Relaxed surfaces of Ni3RhGe4 (Pm)

Miller indices refer to the conventional cell with roughly a = 5.5 Å, b = 3.4 Å, c = 6.1 Å, beta = 90.0°. A slab's termination, or an adsorbate's site, needn't be the most stable one. Unless it was free, the lattice is the bulk crystal's, which may come from another functional.

A (010) slab (12 Ge, 9 Ni and 3 Rh atoms), relaxed in r2SCAN with the first 12 atoms held:
24
Lattice="5.4055 0 0 -0.0003 5.981 0 0 0 22.874" pbc="T T F"
Ge 4.37 1.412 6.006
Ge 1.738 5.191 5.969
Rh 5.33 3.643 6.054
Ni 2.652 2.987 6.195
Ni 0.028 0.009 7.6
Ni 2.734 0.649 7.604
Ge 1.029 2.228 7.637
Ge 3.705 4.397 7.658
Ge 4.365 1.316 9.334
Ni 2.676 2.953 9.334
Rh 5.385 3.665 9.334
Ge 1.675 5.344 9.334
Ni 2.727 0.639 11.018
Ni 0.003 5.98 11.028
Ge 1.069 2.266 11.058
Ge 3.703 4.318 11.068
Ge 4.351 1.344 12.706
Ge 1.681 5.292 12.716
Ni 2.666 2.984 12.824
Rh 5.377 3.637 12.827
Ni 0.044 0.024 14.228
Ni 2.76 0.641 14.222
Ge 1.025 2.119 14.409
Ge 3.686 4.502 14.43

A (010) slab with H2O added as an adsorbate (24 Ge, 2 H, 18 Ni, 1 O and 6 Rh atoms), relaxed in r2SCAN with the first 24 atoms held:
51
Lattice="5.4052 5.981 0 -5.4058 5.981 0 0 0 22.874" pbc="T T F"
Ge 1.019 2.131 5.983
Ge -1.726 4.504 5.961
Ge 3.68 4.504 5.961
Ge 1.019 8.112 5.983
Ni -5.368 6.011 6.149
Ni 0.038 6.011 6.149
Ni -2.654 6.63 6.155
Ni 2.751 6.63 6.155
Ni 2.659 2.99 7.575
Rh -0.037 3.643 7.574
Ni 2.659 8.971 7.575
Rh -0.037 9.624 7.574
Ge -1.059 1.356 7.66
Ge -3.729 5.291 7.653
Ge 1.676 5.291 7.653
Ge -1.059 7.337 7.66
Ni 0 0.006 9.334
Ge 1.052 2.248 9.334
Ge -1.716 4.342 9.334
Ge 3.69 4.342 9.334
Ni 0 5.987 9.334
Ni -2.673 6.626 9.334
Ni 2.732 6.626 9.334
Ge 1.051 8.229 9.334
Ni 2.67 2.966 11.001
Ge 1.686 5.336 11.045
Ge -3.753 5.353 11.047
Ge -1.056 7.304 11.034
Ni 2.672 8.936 11.005
Rh -0.039 9.637 11.045
Ge -1.032 1.311 11.06
Rh -0.018 3.649 11.059
Ge -1.743 4.402 12.687
Ni 0.011 5.994 12.729
Ge 1.049 8.221 12.723
Ge 1.107 2.265 12.768
Ge 3.675 4.342 12.786
Ni -5.381 5.98 12.803
Ni -2.664 6.624 12.758
Ni 2.74 6.626 12.76
Ni 2.643 8.986 14.194
Ge -1.033 1.447 14.335
Rh -0.093 3.682 14.276
Ge -1.009 7.407 14.334
Rh -0.039 9.616 14.337
Ni 2.627 3.054 14.419
Ge 1.68 5.28 14.405
Ge -3.644 5.216 14.484
O 2.068 2.31 16.343
H -3.414 7.327 16.263
H 1.155 2.617 16.461

A (010) slab with H2O added as an adsorbate (24 Ge, 2 H, 18 Ni, 1 O and 6 Rh atoms), relaxed in r2SCAN with the first 24 atoms held:
51
Lattice="5.4052 5.981 0 -5.4058 5.981 0 0 0 22.874" pbc="T T F"
Ge -1.036 1.412 6.006
Ge -3.668 5.191 5.969
Ge 1.738 5.191 5.969
Ge -1.036 7.393 6.006
Rh -0.075 3.643 6.054
Rh -0.076 9.624 6.054
Ni 2.652 2.987 6.195
Ni 2.652 8.968 6.195
Ge 1.029 2.228 7.637
Ni -5.378 5.99 7.6
Ni 0.027 5.99 7.6
Ni -2.672 6.63 7.604
Ni 2.733 6.63 7.604
Ge 1.028 8.209 7.637
Ge -1.7 4.397 7.658
Ge 3.705 4.397 7.658
Ge -1.04 1.316 9.334
Rh -0.021 3.665 9.334
Ge -3.73 5.344 9.334
Ge 1.675 5.344 9.334
Ge -1.04 7.297 9.334
Ni -2.73 8.934 9.334
Ni 2.676 8.934 9.334
Rh -0.021 9.646 9.334
Ge 1.049 2.25 11.049
Ge 3.699 4.33 11.047
Ni -0.004 5.974 11.008
Ni -2.684 6.617 11.033
Ni 2.744 6.617 11.035
Ni 0.001 11.956 11.007
Ge -1.718 4.314 11.071
Ge 1.085 8.25 11.057
Ge -3.775 5.329 12.744
Ge 1.648 5.301 12.696
Ge -1.026 7.332 12.686
Ge -1.018 1.292 12.779
Ni 2.668 2.969 12.765
Rh -0.034 3.623 12.819
Ni 2.67 8.949 12.834
Rh -0.04 9.635 12.803
Ni 0.04 6.015 14.231
Ni 2.709 6.622 14.223
Ni -2.624 6.652 14.196
Ge 1.061 2.165 14.41
Ge -1.722 4.514 14.397
Ge 3.62 4.499 14.364
Ni -5.361 6.016 14.433
Ge 0.998 8.128 14.441
O -4.749 5.262 16.338
H 0.606 10.277 16.302
H -3.799 5.455 16.361

A (010) slab with H2O added as an adsorbate (24 Ge, 2 H, 18 Ni, 1 O and 6 Rh atoms), relaxed in r2SCAN with the first 24 atoms held:
51
Lattice="5.4052 5.981 0 -5.4058 5.981 0 0 0 22.874" pbc="T T F"
Ge 1.019 2.131 5.983
Ge -1.726 4.504 5.961
Ge 3.68 4.504 5.961
Ge 1.019 8.112 5.983
Ni -5.368 6.011 6.149
Ni 0.038 6.011 6.149
Ni -2.654 6.63 6.155
Ni 2.751 6.63 6.155
Ni 2.659 2.99 7.575
Rh -0.037 3.643 7.574
Ni 2.659 8.971 7.575
Rh -0.037 9.624 7.574
Ge -1.059 1.356 7.66
Ge -3.729 5.291 7.653
Ge 1.676 5.291 7.653
Ge -1.059 7.337 7.66
Ni 0 0.006 9.334
Ge 1.052 2.248 9.334
Ge -1.716 4.342 9.334
Ge 3.69 4.342 9.334
Ni 0 5.987 9.334
Ni -2.673 6.626 9.334
Ni 2.732 6.626 9.334
Ge 1.051 8.229 9.334
Ni 2.668 2.965 11.003
Rh -0.015 3.653 11.046
Ge 1.687 5.34 11.044
Ge -3.752 5.352 11.05
Ge -1.057 7.3 11.04
Ni 2.672 8.939 11.011
Ge -1.035 1.313 11.056
Rh -0.039 9.636 11.057
Ge -1.722 4.391 12.692
Ni 0.02 5.985 12.738
Ge 1.049 8.211 12.726
Ge 1.092 2.266 12.765
Ge 3.662 4.348 12.776
Ni -5.397 5.986 12.796
Ni -2.67 6.625 12.771
Ni 2.743 6.627 12.765
Ni 2.645 8.981 14.196
Rh -0.084 3.676 14.298
Ge -1.015 7.402 14.335
Rh -0.055 9.613 14.324
Ge -1.034 1.444 14.352
Ni 2.632 3.043 14.39
Ge -3.665 5.203 14.415
Ge 1.69 5.282 14.429
H 1.117 2.205 16.234
O 2.075 2.315 16.37
H 2.149 3.084 16.948

A (010) slab with NH3 added as an adsorbate (24 Ge, 3 H, 1 N, 18 Ni and 6 Rh atoms), relaxed in r2SCAN with the first 24 atoms held:
52
Lattice="5.4052 5.981 0 -5.4058 5.981 0 0 0 22.874" pbc="T T F"
Ge 1.019 2.131 5.983
Ge -1.726 4.504 5.961
Ge 3.68 4.504 5.961
Ge 1.019 8.112 5.983
Ni -5.368 6.011 6.149
Ni 0.038 6.011 6.149
Ni -2.654 6.63 6.155
Ni 2.751 6.63 6.155
Ni 2.659 2.99 7.575
Rh -0.037 3.643 7.574
Ni 2.659 8.971 7.575
Rh -0.037 9.624 7.574
Ge -1.059 1.356 7.66
Ge -3.729 5.291 7.653
Ge 1.676 5.291 7.653
Ge -1.059 7.337 7.66
Ni 0 0.006 9.334
Ge 1.052 2.248 9.334
Ge -1.716 4.342 9.334
Ge 3.69 4.342 9.334
Ni 0 5.987 9.334
Ni -2.673 6.626 9.334
Ni 2.732 6.626 9.334
Ge 1.051 8.229 9.334
Ni 2.668 2.968 11.001
Ge -3.754 5.347 11.044
Ge 1.69 5.335 11.043
Ge -1.061 7.304 11.031
Ni 2.674 8.934 11.007
Rh -0.043 9.634 11.049
Ge -1.023 1.313 11.061
Rh -0.014 3.648 11.056
Ge -1.734 4.39 12.69
Ni 0.007 5.99 12.717
Ni 2.747 6.635 12.746
Ge 1.048 8.218 12.723
Ge 1.123 2.282 12.786
Ge 3.669 4.341 12.8
Ni -5.383 5.981 12.804
Ni -2.671 6.616 12.755
Ni 2.645 8.977 14.196
Ge -1.028 1.451 14.336
Rh -0.089 3.691 14.291
Ge -1.02 7.406 14.322
Rh -0.039 9.607 14.345
Ge 1.675 5.309 14.398
Ni 2.628 3.082 14.483
Ge -3.646 5.202 14.459
H -3.595 7.461 16.335
N 2.169 2.433 16.37
H 1.447 3.011 16.789
H -2.427 8.421 16.981

A (010) slab with NH3 added as an adsorbate (24 Ge, 3 H, 1 N, 18 Ni and 6 Rh atoms), relaxed in r2SCAN with the first 24 atoms held:
52
Lattice="5.4052 5.981 0 -5.4058 5.981 0 0 0 22.874" pbc="T T F"
Ge -1.036 1.412 6.006
Ge -3.668 5.191 5.969
Ge 1.738 5.191 5.969
Ge -1.036 7.393 6.006
Rh -0.075 3.643 6.054
Rh -0.076 9.624 6.054
Ni 2.652 2.987 6.195
Ni 2.652 8.968 6.195
Ge 1.029 2.228 7.637
Ni -5.378 5.99 7.6
Ni 0.027 5.99 7.6
Ni -2.672 6.63 7.604
Ni 2.733 6.63 7.604
Ge 1.028 8.209 7.637
Ge -1.7 4.397 7.658
Ge 3.705 4.397 7.658
Ge -1.04 1.316 9.334
Rh -0.021 3.665 9.334
Ge -3.73 5.344 9.334
Ge 1.675 5.344 9.334
Ge -1.04 7.297 9.334
Ni -2.73 8.934 9.334
Ni 2.676 8.934 9.334
Rh -0.021 9.646 9.334
Ge 1.049 2.248 11.047
Ge 3.7 4.332 11.043
Ni -0.006 5.974 11.006
Ni -2.687 6.614 11.035
Ni 2.751 6.615 11.04
Ni 0.003 11.956 11.006
Ge -1.723 4.316 11.07
Ge 1.088 8.245 11.053
Ge 1.644 5.306 12.695
Ge -1.032 7.326 12.687
Ge -1.006 1.287 12.795
Ni 2.67 2.968 12.756
Rh -0.035 3.627 12.808
Ge -3.792 5.341 12.759
Ni 2.674 8.945 12.831
Rh -0.038 9.629 12.793
Ni 0.037 6.012 14.236
Ni 2.71 6.619 14.229
Ni -2.628 6.656 14.204
Ge 3.629 4.503 14.348
Ge 1.063 2.184 14.41
Ge -1.724 4.513 14.391
Ge 0.998 8.122 14.428
Ni -5.36 6.028 14.497
H 0.899 10.35 16.287
N -4.821 5.334 16.356
H -4.048 5.876 16.727
H -0.176 11.346 17.028

A (010) slab with NH3 added as an adsorbate (24 Ge, 3 H, 1 N, 18 Ni and 6 Rh atoms), relaxed in r2SCAN with the first 24 atoms held:
52
Lattice="5.4052 5.981 0 -5.4058 5.981 0 0 0 22.874" pbc="T T F"
Ge 1.019 2.131 5.983
Ge -1.726 4.504 5.961
Ge 3.68 4.504 5.961
Ge 1.019 8.112 5.983
Ni -5.368 6.011 6.149
Ni 0.038 6.011 6.149
Ni -2.654 6.63 6.155
Ni 2.751 6.63 6.155
Ni 2.659 2.99 7.575
Rh -0.037 3.643 7.574
Ni 2.659 8.971 7.575
Rh -0.037 9.624 7.574
Ge -1.059 1.356 7.66
Ge -3.729 5.291 7.653
Ge 1.676 5.291 7.653
Ge -1.059 7.337 7.66
Ni 0 0.006 9.334
Ge 1.052 2.248 9.334
Ge -1.716 4.342 9.334
Ge 3.69 4.342 9.334
Ni 0 5.987 9.334
Ni -2.673 6.626 9.334
Ni 2.732 6.626 9.334
Ge 1.051 8.229 9.334
Rh -0.026 3.68 10.968
Ge 1.676 5.359 11.042
Rh -0.015 9.655 10.989
Ge -1.056 1.325 11.058
Ni 2.655 2.989 11.065
Ge -3.709 5.353 11.057
Ge -1.071 7.309 11.052
Ni 2.674 8.97 11.071
Ge 3.75 4.378 12.722
Ge 0.965 2.298 12.787
Ge -1.591 4.351 12.782
Ni -5.376 5.995 12.751
Ni 0.027 6.011 12.759
Ni 2.701 6.637 12.782
Ni -2.694 6.656 12.788
Ge 1 8.258 12.753
Ni 2.661 2.984 14.184
Ni 2.671 8.937 14.172
Ge -1.035 1.352 14.382
Ge -3.661 5.177 14.351
Ge 1.744 5.151 14.353
Ge -1.037 7.407 14.378
Rh -0.082 9.647 14.404
Rh -0.079 3.603 14.596
H -0.958 5.455 16.491
N -0.818 4.451 16.559
H -1.712 4.035 16.795
H -0.17 4.273 17.318
